Relaxed point defects in Cu3NbO4 (I-42m)

Each is one defect in a periodic cell, named by the atoms that it adds and removes. Nearby atoms may have rearranged, and its site needn't be the most stable one. Unless it was free, the lattice is the bulk crystal's, which may come from another functional.

One O vacancy (Cu30Nb10O39), loosely relaxed in HSE06:
79
Lattice="4.6504 0 9.1373 -9.3009 4.6504 0 -4.6504 -9.3009 0" pbc="T T T"
Cu -9.243 -4.274 0.031
Nb -6.993 -6.971 0.149
Nb -11.685 -2.335 0.069
Nb -2.205 -2.287 0.088
Cu -4.905 -0.079 0.072
Cu -0.269 -0.032 0.227
Nb -6.831 2.496 0.166
O -5.808 -3.498 0.873
O -8.037 -1.2 0.896
O -3.563 -5.912 1.033
O -8.048 -5.779 1.127
O -1.244 -3.513 1.124
O -3.45 -1.256 1.05
O -10.665 -3.456 1.194
O -5.725 1.405 1.216
O -7.951 3.542 1.246
O -5.875 -7.956 1.312
Cu -9.193 -2.321 2.04
Cu -6.829 -0.137 2.08
Cu -0.078 -2.288 2.174
Cu -2.249 -0.297 2.249
Cu -2.399 -4.908 2.321
Cu -6.847 -4.484 2.345
Cu -5.123 -2.343 2.254
Cu -4.541 2.549 2.549
Cu -4.44 -7.229 2.648
Cu -12.008 -4.343 2.652
O -8.167 1.004 3.322
O -3.623 -3.574 3.379
O -10.338 -1.197 3.441
O -3.462 1.01 3.438
O -5.744 -5.801 3.542
O -8.328 -3.601 3.452
O -5.713 -1.046 3.562
O -0.92 -0.952 3.644
O -5.881 3.602 3.582
Cu -2.307 -2.296 4.013
Cu -2.638 -7.19 4.313
Nb -9.246 -0.061 4.445
Nb -4.596 -4.697 4.543
Cu -6.903 -2.578 4.459
Nb -9.387 -4.629 4.611
Nb -4.579 0.037 4.597
Cu -7.28 2.278 4.608
Cu -2.536 2.366 4.625
Nb 0.122 0.149 4.71
O -1.118 -3.525 5.362
O -8.189 -1.236 5.485
O -1.252 -8.13 5.569
O -3.434 -5.729 5.611
O -3.554 -1.149 5.618
O -5.78 1.11 5.584
O -8.292 -5.668 5.746
O -5.591 -3.569 5.68
O -1.013 1.203 5.73
O 1.183 -0.935 5.779
Cu 0.037 -2.608 6.68
Cu -7.406 -0.004 6.729
Cu -1.895 -4.676 6.753
Cu -6.977 -4.463 6.815
Cu -2.497 0.069 6.776
Cu -4.549 1.946 6.829
Cu -4.557 -6.822 6.932
Cu -9.361 -2.711 6.903
Cu -4.65 -2.283 7.104
Cu 2.442 0.091 7.141
O -3.251 -3.49 7.907
O -1.183 -1.262 7.877
O -6.049 -1.198 8.038
O -1.275 -6.012 8.077
O 1.365 -3.304 8.067
O -5.712 3.325 8.065
O -5.807 -5.746 8.161
O -8.12 -3.49 8.198
O 1.187 1.24 8.247
O -3.246 1.379 8.225
Cu 0.057 -4.672 8.657
Cu -4.619 -0.004 8.67
Nb -2.249 -2.321 9.007
